Relaxed structures from a DFT study of an O vacancy in amorphous In-Ga-Zn oxide (In:Ga:Zn = 2:3:1)

They can include metastable forms and reference structures, such as a clean host or a free molecule. Learned potentials proposed many of the starting structures, and made any amorphous part.

A periodic cell (Ga36In24O101Zn12, charge +2), relaxed in r2SCAN:
173
Lattice="13.1329 0 0 0 13.1329 0 0 0 13.1329" pbc="T T T"
O 9.564 3.842 0.242
O 3.829 1.964 0.311
Ga 10.001 2.008 0.41
O 12.471 9.089 0.447
Ga 5.05 9.326 0.369
In 7.441 3.699 0.532
Ga 3.961 12.353 0.508
In 7.547 7.172 0.556
O 0.265 13.113 0.637
O 10.283 11.47 0.698
Ga 7.118 0.052 0.864
O 11.795 5.328 0.921
O 3.638 5.142 0.973
In 8.241 10.351 1.026
O 0.644 3.219 1.12
Zn 2.732 6.836 1.115
In 12.602 7.233 1.131
O 8.238 1.543 1.166
Ga 12.863 1.609 1.282
O 4.895 10.988 1.294
O 6.591 8.912 1.382
O 1.992 10.582 1.384
Ga 10.022 4.975 1.74
O 9.291 6.735 1.659
O 3.856 8.396 1.659
O 11.068 1.516 1.934
O 5.803 3.2 1.868
O 3.308 0.014 2.036
Ga 4.385 1.634 2.039
O 6.168 6.356 2.141
O 1.048 6.263 2.181
O 7.573 11.892 2.194
O 5.943 0.658 2.416
Zn 13.034 4.513 2.441
Ga 10.892 11.328 2.418
In 1.266 12.329 2.368
O 8.316 4.262 2.508
Ga 2.91 9.663 2.662
In 4.602 4.702 2.798
Zn 5.442 8.008 2.903
O 9.545 10.011 2.9
O 12.605 10.992 2.88
O 0.628 1.111 3.024
Zn 9.884 8.063 3.053
In 7.27 2.274 3.178
O 11.882 7.943 3.187
In 5.617 11.758 3.188
O 3.547 2.686 3.331
O 11.082 4.791 3.324
O 1.55 8.74 3.597
Ga 10.483 1.147 3.676
In 7.595 5.886 3.655
O 10.141 12.448 3.736
Ga 1.778 2.296 3.773
Ga 1.718 6.883 3.801
O 4.133 10.287 3.846
O 3.43 6.239 3.858
Ga 12.937 9.434 3.87
O 0.911 3.862 3.993
O 9.003 2.066 4.209
Ga 8.793 11.134 4.281
O 5.85 4.946 4.44
Zn 11.825 6.419 4.44
O 1.828 11.815 4.41
O 8.788 7.377 4.451
O 7.005 10.742 4.576
O 5.751 7.954 4.808
O 11.472 2.093 4.936
O 4.694 12.639 4.916
O 6.138 2.381 4.997
In 10.126 3.789 4.997
O 0.556 6.357 5.098
Ga 3.449 11.326 5.341
O 2.244 1.571 5.535
O 8.298 4.754 5.497
In 4.452 1.405 5.558
Ga 0.958 4.654 5.633
In 4.66 6.286 5.591
O 12.565 9.721 5.597
Ga 6.02 9.566 5.652
Ga 1.349 13.033 5.704
O 9.662 10.88 5.944
Ga 6.696 3.863 5.995
O 11.032 5.598 5.964
Zn 9.266 6.476 6.103
O 12.763 0.081 6.25
In 11.695 11.368 6.325
O 4.361 10.071 6.431
O 2.57 4.411 6.505
Ga 11.847 1.967 6.728
O 13.126 3.482 6.84
Zn 8.913 9.403 6.826
O 2.492 12.165 6.936
O 5.612 5.027 6.976
O 3.462 7.155 7.034
O 10.425 3.339 7.215
O 7.013 9.448 7.202
Zn 1.921 2.727 7.289
O 7.399 2.644 7.418
O 9.429 7.764 7.482
Ga 3.606 8.882 7.579
O 4.606 1.359 7.672
In 11.874 4.958 7.839
O 0.492 6.221 7.966
O 1.842 9.202 8.019
Ga 8.881 3.429 8.217
Zn 1.437 11.032 8.19
O 11.591 1.171 8.342
In 2.593 5.654 8.254
O 12.555 11.427 8.321
O 8.298 5.154 8.488
Ga 6.136 1.895 8.609
O 1.318 1.478 8.654
Ga 0.722 7.909 8.68
Ga 13.041 0.099 8.862
In 6.254 5.519 8.864
Ga 6.572 9.03 8.938
In 3.321 0.314 9.034
Ga 9.007 6.809 8.997
O 4.716 8.904 9.079
O 10.768 5.95 9.226
O 2.457 3.775 9.264
O 7.161 7.345 9.395
O 5.86 3.532 9.461
O 4.303 5.814 9.65
O 12.463 8.625 9.616
O 1.689 12.267 9.694
O 6.952 0.667 9.848
O 4.587 11.912 9.823
O 9.228 2.686 9.87
O 1.915 7.043 9.97
Zn 12.123 10.572 10.048
Ga 1.074 2.807 10.099
O 12.479 3.524 10.118
Ga 4.141 3.707 10.091
O 7.506 10.189 10.071
Ga 11.399 7.28 10.311
O 4.178 1.752 10.41
In 11.129 1.866 10.422
O 9.674 7.904 10.418
O 12.352 0.192 10.597
In 3.864 7.778 10.625
Ga 8.017 1.755 10.904
Ga 8.917 9.442 11.043
Ga 3.581 10.919 10.986
In 6.375 11.851 10.974
O 2.574 9.424 11.115
O 10.325 10.694 11.08
Ga 1.059 6.465 11.491
O 1.509 1.931 11.629
O 12.34 6.441 11.626
O 0.006 10.953 11.697
O 5.131 10.169 11.85
In 0.923 12.976 11.785
O 9.509 1.037 11.851
O 4.223 4.071 11.876
O 1.243 4.701 11.875
Ga 5.031 1.775 12.042
Zn 9.669 12.281 12.041
O 6.778 2.467 12.063
In 12.324 4.254 12.295
O 2.825 12.07 12.251
O 4.722 7.365 12.447
O 11.687 2.294 12.63
O 7.797 11.938 12.577
O 6.796 5.469 12.711
Zn 11.542 10.478 12.744
O 5.524 0.051 12.76
Ga 4.942 5.535 12.751
O 8.562 8.869 12.753
In 1.256 9.655 12.763
O 1.494 7.518 12.928
In 2.4 3.398 13.025

A periodic cell (Ga36In24O101Zn12, charge +2), relaxed in HSE06:
173
Lattice="13.1329 0 0 0 13.1329 0 0 0 13.1329" pbc="T T T"
O 3.873 2.005 0.307
O 9.567 3.833 0.253
Ga 9.999 2.006 0.428
O 12.464 9.043 0.396
Ga 5.05 9.323 0.372
In 7.45 3.708 0.547
Ga 3.969 12.359 0.497
In 7.564 7.177 0.572
O 0.264 13.116 0.631
O 10.275 11.447 0.7
Ga 7.112 0.059 0.858
O 11.816 5.326 0.917
O 3.661 5.159 0.989
In 8.232 10.357 1.014
O 0.67 3.198 1.129
Zn 2.728 6.836 1.115
In 12.602 7.226 1.149
O 8.229 1.54 1.165
Ga 12.85 1.607 1.274
O 4.858 10.981 1.303
O 6.594 8.917 1.368
O 1.966 10.568 1.37
O 9.334 6.747 1.607
Ga 10.032 4.983 1.731
O 3.856 8.397 1.658
O 11.058 1.494 1.95
O 5.83 3.214 1.889
O 3.29 0.034 1.996
Ga 4.38 1.634 2.034
O 1.048 6.277 2.197
O 6.19 6.374 2.151
O 7.531 11.882 2.156
In 1.26 12.33 2.34
O 5.929 0.66 2.429
Zn 13.062 4.505 2.43
Ga 10.865 11.328 2.426
O 8.335 4.278 2.503
Ga 2.908 9.672 2.643
In 4.587 4.691 2.809
Zn 5.452 8.014 2.904
O 9.524 10.017 2.913
O 12.581 10.984 2.855
O 0.634 1.101 3.019
Zn 9.876 8.062 3.028
In 7.24 2.264 3.19
O 11.88 7.951 3.181
In 5.618 11.749 3.181
O 3.519 2.727 3.255
O 11.085 4.781 3.314
O 1.549 8.749 3.593
Ga 10.453 1.143 3.682
In 7.581 5.856 3.653
O 10.106 12.446 3.735
Ga 1.79 2.288 3.751
Ga 1.724 6.899 3.813
O 4.13 10.285 3.833
O 3.425 6.236 3.881
Ga 12.935 9.445 3.86
O 0.905 3.838 3.998
O 8.974 2.074 4.193
Ga 8.807 11.119 4.323
O 5.837 4.948 4.437
Zn 11.836 6.402 4.408
O 8.777 7.344 4.404
O 1.83 11.816 4.357
O 7.013 10.757 4.588
O 5.753 7.974 4.817
O 4.694 12.612 4.909
O 11.418 2.085 4.956
O 6.093 2.384 5.014
In 10.107 3.793 4.979
O 0.557 6.339 5.09
Ga 3.433 11.308 5.321
O 2.277 1.555 5.512
O 8.287 4.74 5.497
In 4.479 1.335 5.63
Ga 0.973 4.641 5.62
In 4.678 6.31 5.587
O 12.564 9.749 5.58
Ga 6.018 9.583 5.661
Ga 1.343 13.027 5.654
O 11.004 5.611 5.929
Ga 6.686 3.859 6.001
O 9.682 10.891 5.979
Zn 9.25 6.5 6.071
O 12.767 0.076 6.225
In 11.713 11.377 6.342
O 4.345 10.051 6.418
O 2.554 4.395 6.526
Ga 11.827 1.993 6.737
O 13.107 3.5 6.829
Zn 8.9 9.443 6.888
O 2.469 12.132 6.869
O 5.634 5.058 6.963
O 3.465 7.145 7.035
O 10.422 3.361 7.213
O 6.998 9.487 7.22
Zn 1.898 2.711 7.275
O 7.394 2.648 7.433
O 9.391 7.765 7.471
Ga 3.604 8.871 7.58
O 4.62 1.313 7.718
In 11.864 5.015 7.768
O 0.495 6.235 7.966
O 1.85 9.2 8.043
Ga 8.884 3.43 8.225
In 2.584 5.65 8.249
Zn 1.449 11.042 8.158
O 11.617 1.177 8.342
O 12.565 11.438 8.323
O 8.292 5.141 8.534
Ga 6.144 1.899 8.636
O 1.334 1.496 8.666
Ga 0.728 7.911 8.697
Ga 13.066 0.107 8.869
In 6.25 5.519 8.856
Ga 6.56 9.028 8.945
Ga 8.999 6.806 8.988
In 3.334 0.338 9.118
O 4.707 8.897 9.086
O 10.775 5.964 9.181
O 2.452 3.796 9.294
O 5.838 3.545 9.448
O 7.152 7.343 9.372
O 4.299 5.823 9.628
O 12.458 8.614 9.621
O 1.688 12.29 9.665
O 6.961 0.676 9.872
O 9.247 2.656 9.86
O 4.593 11.917 9.851
O 1.908 7.034 9.983
Zn 12.128 10.567 10.047
Ga 1.085 2.807 10.119
Ga 4.137 3.738 10.106
O 7.509 10.178 10.074
O 12.486 3.489 10.187
Ga 11.395 7.263 10.302
O 4.196 1.777 10.433
In 11.142 1.857 10.428
O 9.67 7.889 10.413
O 12.372 0.202 10.598
In 3.853 7.759 10.619
Ga 8.041 1.754 10.919
Ga 8.922 9.43 11.043
Ga 3.606 10.905 11.013
In 6.389 11.844 10.97
O 2.599 9.416 11.145
O 10.326 10.684 11.078
Ga 1.05 6.444 11.497
O 1.538 1.913 11.631
O 12.336 6.402 11.593
O 0.014 10.948 11.7
In 0.925 12.969 11.792
O 9.531 1.039 11.859
O 4.216 4.114 11.88
O 1.244 4.691 11.906
O 5.154 10.19 11.87
Ga 5.064 1.786 12.049
Zn 9.669 12.274 12.046
O 6.802 2.486 12.064
O 2.836 12.084 12.236
In 12.335 4.236 12.307
O 4.721 7.374 12.431
O 7.797 11.949 12.56
O 11.698 2.289 12.68
O 6.803 5.481 12.745
Zn 11.541 10.462 12.745
O 5.534 0.061 12.771
Ga 4.953 5.554 12.771
O 8.554 8.878 12.752
In 1.245 9.632 12.754
O 1.487 7.502 12.925
In 2.411 3.386 13.025

A periodic cell (Ga36In24O101Zn12, charge +2), relaxed in r2SCAN:
173
Lattice="13.1329 0 0 0 13.1329 0 0 0 13.1329" pbc="T T T"
O 3.906 2.013 0.245
O 9.577 3.857 0.173
O 12.483 8.975 0.292
Ga 5.092 9.267 0.326
Ga 9.983 2.023 0.387
Ga 4.023 12.296 0.449
In 7.431 3.708 0.518
In 7.567 7.167 0.513
O 0.304 0.043 0.585
O 10.344 11.434 0.715
Ga 7.168 0.033 0.862
Ga 12.779 1.692 0.919
O 11.841 5.275 0.901
O 3.642 5.162 0.995
In 8.289 10.33 1.014
O 8.262 1.539 1.141
Zn 2.704 6.83 1.198
In 12.515 7.259 1.292
O 2.023 10.537 1.335
O 4.886 10.931 1.306
O 6.637 8.904 1.37
O 0.93 2.902 1.529
O 9.284 6.695 1.623
Ga 10.035 4.954 1.722
O 3.904 8.362 1.652
O 3.329 0.029 1.924
O 11.114 1.508 1.867
O 5.828 3.193 1.871
Ga 4.425 1.642 1.972
O 6.168 6.334 2.098
O 1.034 6.293 2.221
O 7.628 11.875 2.215
In 1.327 12.349 2.204
O 5.967 0.635 2.367
Zn 13.004 4.504 2.432
Ga 10.947 11.24 2.443
O 8.33 4.221 2.471
Ga 3.03 9.692 2.613
In 4.577 4.683 2.808
Zn 5.489 7.989 2.895
O 9.551 9.985 2.892
O 12.681 11.034 2.857
Zn 9.859 8.015 3.082
In 7.273 2.258 3.176
O 3.522 2.724 3.187
O 11.766 7.812 3.175
In 5.643 11.755 3.178
O 11.072 4.717 3.29
Ga 1.723 2.381 3.449
O 0.862 0.775 3.541
Ga 10.524 1.131 3.615
In 7.581 5.841 3.612
O 1.68 8.789 3.657
O 10.21 12.421 3.737
Ga 1.692 6.927 3.849
O 3.39 6.215 3.88
O 4.235 10.256 3.857
O 0.861 3.868 3.992
O 9.017 2.003 4.166
Ga 0.448 10.088 4.175
Ga 8.77 11.156 4.205
O 1.795 11.498 4.231
O 5.836 4.943 4.429
Zn 11.832 6.411 4.449
O 8.693 7.366 4.44
O 7.003 10.761 4.587
O 5.729 7.943 4.804
O 4.607 12.667 4.817
O 11.483 2.093 4.88
O 6.108 2.362 4.978
In 10.129 3.751 4.976
O 0.56 6.355 5.148
Ga 1.296 0.045 5.295
Ga 3.444 11.312 5.313
O 8.29 4.7 5.457
In 4.418 1.402 5.582
O 2.325 1.659 5.555
Ga 1 4.637 5.622
In 4.634 6.284 5.596
Ga 5.984 9.565 5.625
O 11.005 5.574 5.937
O 12.928 10.168 5.852
O 9.648 10.86 5.887
Ga 6.673 3.845 5.973
Zn 9.234 6.443 6.06
O 12.791 0.142 6.169
O 4.351 10.096 6.447
In 11.525 11.604 6.354
O 2.59 4.429 6.53
O 2.318 12.158 6.645
Ga 11.926 1.946 6.668
O 0.002 3.488 6.822
Zn 8.875 9.381 6.771
O 5.607 5.013 6.959
O 3.476 7.185 7.06
Zn 1.937 2.687 7.232
O 10.443 3.302 7.196
O 6.994 9.45 7.177
O 7.382 2.633 7.41
O 9.444 7.753 7.42
Zn 1.068 10.852 7.399
Ga 3.608 8.917 7.618
O 4.627 1.296 7.694
In 11.877 4.966 7.802
O 0.479 6.242 8.001
O 1.843 9.227 8.046
Ga 8.881 3.425 8.164
O 11.655 1.111 8.277
In 2.582 5.666 8.256
O 12.483 11.466 8.286
O 8.307 5.153 8.44
Ga 6.129 1.893 8.621
O 1.336 1.554 8.681
Ga 0.765 7.917 8.733
In 6.264 5.517 8.836
Ga 0.028 0.064 8.861
Ga 9.012 6.817 8.946
Ga 6.579 9.036 8.921
In 3.3 0.314 9.049
O 4.728 8.935 9.109
O 10.766 5.955 9.204
O 2.436 3.849 9.352
O 7.177 7.348 9.352
O 5.854 3.538 9.466
O 4.33 5.849 9.615
O 12.481 8.674 9.594
O 1.647 12.32 9.637
O 9.239 2.682 9.827
O 4.611 11.932 9.803
O 6.967 0.672 9.866
O 1.915 7.006 10.017
O 7.529 10.204 10.041
Zn 12.195 10.619 10.032
Ga 1.068 2.829 10.123
O 12.439 3.526 10.08
Ga 4.14 3.745 10.112
Ga 11.404 7.334 10.234
In 11.134 1.822 10.261
O 9.679 7.94 10.348
O 4.167 1.779 10.415
O 12.366 0.205 10.588
In 3.877 7.744 10.627
Ga 8.052 1.761 10.896
Ga 3.621 10.887 10.928
Ga 8.947 9.469 11.013
In 6.409 11.844 10.96
O 2.619 9.403 11.094
O 10.355 10.716 11.073
O 12.326 6.47 11.545
Ga 1.062 6.423 11.551
O 1.461 1.959 11.68
O 0.043 10.959 11.707
In 0.99 12.949 11.707
O 9.577 1.062 11.831
O 4.131 4.222 11.862
O 5.171 10.214 11.854
Ga 5.08 1.714 11.997
O 6.8 2.465 12.045
O 1.096 4.668 12.042
In 12.094 4.404 12.103
Zn 9.73 12.293 12.064
O 2.874 12.06 12.195
O 4.846 7.432 12.431
O 11.74 2.396 12.646
O 7.852 11.944 12.585
O 5.571 0.018 12.738
O 6.799 5.461 12.682
O 8.586 8.868 12.715
In 1.279 9.591 12.719
Zn 11.564 10.433 12.721
Ga 4.948 5.589 12.793
O 1.619 7.496 12.902
In 2.418 3.409 13.038

A periodic cell (Ga36In24O101Zn12, charge +2), relaxed in HSE06:
173
Lattice="13.1329 0 0 0 13.1329 0 0 0 13.1329" pbc="T T T"
O 3.938 2.045 0.247
O 9.56 3.846 0.194
O 12.501 8.904 0.226
Ga 5.087 9.266 0.328
Ga 9.972 2.022 0.395
Ga 4.031 12.304 0.448
In 7.43 3.714 0.533
In 7.575 7.171 0.535
O 0.307 0.047 0.588
O 10.341 11.394 0.716
Ga 7.157 0.039 0.854
Ga 12.76 1.682 0.924
O 11.837 5.278 0.896
O 3.66 5.18 1.004
In 8.277 10.337 1.004
O 8.249 1.535 1.141
Zn 2.694 6.834 1.186
In 12.462 7.257 1.317
O 1.992 10.525 1.326
O 4.848 10.927 1.318
O 6.636 8.911 1.356
O 0.92 2.894 1.515
O 9.316 6.707 1.583
Ga 10.024 4.957 1.72
O 3.902 8.367 1.653
O 3.313 0.048 1.897
O 11.097 1.483 1.872
O 5.84 3.204 1.889
Ga 4.422 1.645 1.974
O 6.183 6.355 2.117
O 1.016 6.329 2.208
O 7.579 11.866 2.167
In 1.328 12.349 2.192
O 5.953 0.641 2.386
Zn 13 4.514 2.424
O 8.328 4.239 2.474
Ga 10.918 11.245 2.453
Ga 3.025 9.703 2.597
In 4.564 4.685 2.811
O 12.655 11.036 2.846
Zn 5.492 8.005 2.898
O 9.527 9.997 2.914
O 3.498 2.754 3.132
Zn 9.824 8.015 3.071
In 7.241 2.254 3.188
O 11.732 7.816 3.176
In 5.648 11.747 3.174
O 11.063 4.711 3.284
Ga 1.71 2.395 3.361
O 0.897 0.78 3.535
Ga 10.487 1.132 3.614
In 7.556 5.813 3.623
O 1.675 8.798 3.653
O 10.169 12.423 3.735
Ga 1.688 6.94 3.841
O 4.234 10.255 3.843
O 3.376 6.214 3.894
O 0.858 3.855 3.977
O 8.988 2.018 4.148
Ga 0.447 10.107 4.154
O 1.797 11.496 4.188
Ga 8.792 11.138 4.265
O 5.812 4.939 4.428
Zn 11.831 6.401 4.435
O 8.668 7.335 4.413
O 7.017 10.773 4.6
O 5.728 7.96 4.816
O 4.625 12.64 4.823
O 11.431 2.086 4.89
O 6.079 2.363 4.998
In 10.109 3.754 4.968
O 0.556 6.333 5.122
Ga 1.313 0.055 5.284
Ga 3.443 11.293 5.293
O 8.277 4.687 5.463
In 4.446 1.341 5.644
O 2.375 1.626 5.588
Ga 1.014 4.623 5.601
In 4.642 6.301 5.588
Ga 5.993 9.575 5.641
O 12.915 10.18 5.825
O 10.976 5.582 5.917
O 9.676 10.884 5.939
Ga 6.664 3.84 5.985
Zn 9.215 6.463 6.044
O 12.793 0.154 6.14
O 4.344 10.075 6.435
In 11.554 11.625 6.377
O 2.573 4.42 6.545
O 2.301 12.117 6.596
Ga 11.919 1.955 6.664
O 13.122 3.495 6.798
Zn 8.879 9.423 6.847
O 5.631 5.046 6.948
O 3.483 7.17 7.061
Zn 1.927 2.672 7.215
O 10.443 3.315 7.195
O 6.991 9.486 7.199
O 7.383 2.637 7.424
O 9.416 7.756 7.421
Zn 1.067 10.82 7.359
Ga 3.609 8.901 7.615
O 4.653 1.258 7.737
In 11.873 4.997 7.744
O 0.48 6.241 7.985
O 1.841 9.205 8.026
Ga 8.888 3.426 8.172
O 11.678 1.11 8.271
In 2.577 5.659 8.252
O 12.517 11.477 8.29
O 8.303 5.139 8.485
Ga 6.145 1.896 8.644
O 1.35 1.566 8.688
Ga 0.763 7.907 8.726
In 6.259 5.519 8.833
Ga 0.057 0.073 8.872
Ga 9.01 6.809 8.944
Ga 6.569 9.03 8.932
In 3.328 0.343 9.125
O 4.722 8.918 9.11
O 10.779 5.963 9.16
O 7.173 7.342 9.332
O 2.433 3.868 9.382
O 5.837 3.549 9.454
O 4.326 5.853 9.608
O 12.478 8.658 9.585
O 1.673 12.357 9.66
O 9.256 2.651 9.819
O 4.631 11.942 9.83
O 6.978 0.679 9.887
O 1.91 6.999 10.002
Zn 12.208 10.607 10.034
Ga 1.078 2.822 10.13
O 12.452 3.498 10.127
Ga 4.141 3.776 10.124
O 7.533 10.184 10.052
In 11.148 1.818 10.248
Ga 11.407 7.313 10.224
O 4.182 1.805 10.442
O 9.681 7.914 10.357
O 12.385 0.218 10.587
In 3.854 7.743 10.63
Ga 8.076 1.754 10.911
Ga 3.635 10.898 10.946
Ga 8.955 9.448 11.019
In 6.425 11.832 10.961
O 2.629 9.422 11.079
O 10.363 10.694 11.075
Ga 1.068 6.416 11.545
O 12.34 6.433 11.511
O 1.479 1.954 11.685
O 0.049 10.953 11.718
In 0.992 12.946 11.719
O 9.595 1.054 11.838
O 4.135 4.252 11.869
O 5.177 10.236 11.874
Ga 5.11 1.727 12.008
O 6.824 2.48 12.046
In 12.129 4.388 12.118
O 1.11 4.676 12.082
Zn 9.735 12.275 12.066
O 2.883 12.075 12.198
O 4.849 7.446 12.413
O 7.854 11.951 12.565
O 11.732 2.407 12.675
O 6.799 5.473 12.72
O 8.584 8.872 12.723
In 1.288 9.574 12.702
Zn 11.57 10.394 12.729
O 5.58 0.03 12.753
Ga 4.953 5.612 12.803
O 1.704 7.504 12.834
In 2.437 3.401 13.021

A periodic cell (Ga36In24O101Zn12, charge +2), relaxed in r2SCAN:
173
Lattice="13.1329 0 0 0 13.1329 0 0 0 13.1329" pbc="T T T"
O 9.591 3.872 0.196
O 3.812 1.869 0.323
O 12.405 9.01 0.334
Ga 10.032 2.054 0.438
Ga 6.977 0.419 0.525
Ga 3.894 12.354 0.538
In 7.48 3.726 0.574
In 7.552 7.219 0.647
Ga 5.154 9.458 0.602
O 0.322 0.036 0.735
O 10.293 11.552 0.822
O 11.887 5.246 0.881
Ga 12.804 1.69 1.036
O 3.672 4.99 0.963
Zn 2.951 6.835 0.97
In 12.694 7.196 1.124
O 8.338 1.559 1.213
In 8.267 10.5 1.218
O 5.091 11.159 1.301
O 2.144 10.615 1.396
O 0.954 2.914 1.577
O 9.387 6.756 1.569
O 6.67 8.971 1.611
Ga 10.079 5.001 1.714
O 3.957 8.421 1.724
O 5.884 3.149 1.897
Ga 4.437 1.601 2.033
O 11.155 1.611 1.952
O 3.314 0.013 2.096
O 1.106 6.173 2.149
O 6.033 0.584 2.21
O 6.204 6.368 2.188
In 1.302 12.308 2.441
O 8.392 4.284 2.514
Zn 13.08 4.491 2.457
Ga 10.996 11.35 2.531
Ga 2.928 9.64 2.736
O 12.739 10.863 2.689
In 4.652 4.665 2.796
O 7.862 11.881 2.767
Zn 9.952 8.033 3.018
O 9.697 9.993 2.976
O 11.955 7.915 3.142
Zn 5.459 7.98 3.067
In 7.403 2.161 3.169
O 3.611 2.651 3.331
O 11.143 4.834 3.298
In 5.722 11.744 3.271
Ga 1.784 2.352 3.62
O 1.576 8.675 3.575
O 0.789 0.826 3.667
Ga 10.725 1.195 3.735
In 7.582 5.85 3.715
Ga 1.763 6.813 3.749
Ga 12.986 9.413 3.846
O 3.467 6.169 3.861
O 4.185 10.274 3.864
O 0.952 3.89 4.046
O 10.764 12.501 3.985
O 9.161 2.049 4.189
Ga 8.62 10.979 4.26
Zn 11.913 6.44 4.42
O 8.803 7.371 4.396
O 5.851 4.865 4.473
O 1.832 11.656 4.491
O 6.884 10.486 4.666
O 4.711 12.667 4.884
O 6.264 2.287 4.959
O 11.607 2.272 4.964
In 10.156 3.864 4.96
O 5.684 7.78 4.966
O 0.626 6.376 5.118
Ga 3.473 11.345 5.37
Ga 1.34 0.08 5.453
In 4.475 1.458 5.5
O 8.331 4.77 5.509
O 12.465 9.838 5.5
O 2.363 1.712 5.628
Ga 1.064 4.681 5.669
In 4.55 6.085 5.698
Ga 5.934 9.406 5.776
O 11.041 5.716 5.934
O 9.542 10.938 5.889
Ga 6.764 3.793 5.978
In 11.595 11.58 5.989
Zn 9.276 6.578 6.097
O 12.857 0.172 6.393
O 4.313 10.062 6.489
O 2.671 4.527 6.552
Ga 11.875 2.178 6.765
O 0.064 3.613 6.935
Zn 8.88 9.479 6.87
O 2.517 12.303 6.911
O 5.656 4.872 7.018
O 3.489 7.145 7.135
O 10.481 3.506 7.23
Zn 1.99 2.753 7.321
O 6.988 9.402 7.298
O 7.519 2.62 7.393
O 9.397 7.819 7.525
O 4.746 1.345 7.606
Ga 3.592 8.872 7.657
In 11.905 5.166 7.795
Zn 1.34 11.122 7.98
O 0.524 6.341 8.127
O 1.858 9.291 8.098
Ga 8.936 3.47 8.231
O 11.419 1.258 8.272
O 12.516 11.46 8.265
In 2.599 5.692 8.39
O 8.34 5.178 8.514
Ga 12.886 0.16 8.576
O 1.254 1.405 8.64
Ga 6.266 1.827 8.566
In 3.38 0.23 8.79
In 6.291 5.425 8.903
Ga 0.808 8.015 8.87
Ga 9.014 6.845 9.05
Ga 6.585 8.966 9.02
O 4.735 8.848 9.133
O 2.396 3.703 9.238
O 10.799 6.039 9.272
O 7.164 7.285 9.492
O 6.011 3.385 9.572
O 4.337 5.538 9.644
O 12.503 8.746 9.729
O 1.858 12.133 9.701
O 6.999 0.616 9.839
O 4.565 11.82 9.838
O 9.214 2.727 9.912
Ga 4.174 3.62 9.977
Ga 1.064 2.685 10.08
O 12.479 3.482 10.145
O 2.067 7.125 10.091
Zn 12.139 10.725 10.067
O 7.471 10.157 10.177
O 4.069 1.677 10.286
Ga 11.428 7.391 10.348
O 12.413 0.24 10.44
In 11.099 1.847 10.362
O 9.678 7.948 10.501
Ga 3.104 11.19 10.745
Ga 8.004 1.725 10.89
In 3.947 8.161 10.901
In 6.207 11.641 11.11
Ga 8.91 9.469 11.154
O 2.437 9.565 11.165
O 10.278 10.766 11.171
Ga 1.182 6.503 11.579
O 12.432 6.485 11.584
O 1.43 1.964 11.714
O 4.306 3.797 11.835
O 13.067 11.063 11.788
In 0.85 13.028 11.798
O 9.561 1.071 11.874
Ga 4.89 1.761 11.932
O 5.138 9.816 11.953
In 12.256 4.378 12.111
O 1.249 4.742 12.067
Zn 9.607 12.314 12.169
O 6.795 2.142 12.283
O 2.721 12.126 12.307
O 4.388 7.039 12.505
O 5.363 13.116 12.572
O 11.78 2.364 12.691
Ga 4.941 5.322 12.651
O 6.793 5.463 12.743
Zn 11.467 10.478 12.817
O 7.718 12.025 12.772
O 8.498 8.999 12.88
In 1.194 9.732 12.853
O 1.514 7.589 13.024
In 2.405 3.36 13.114
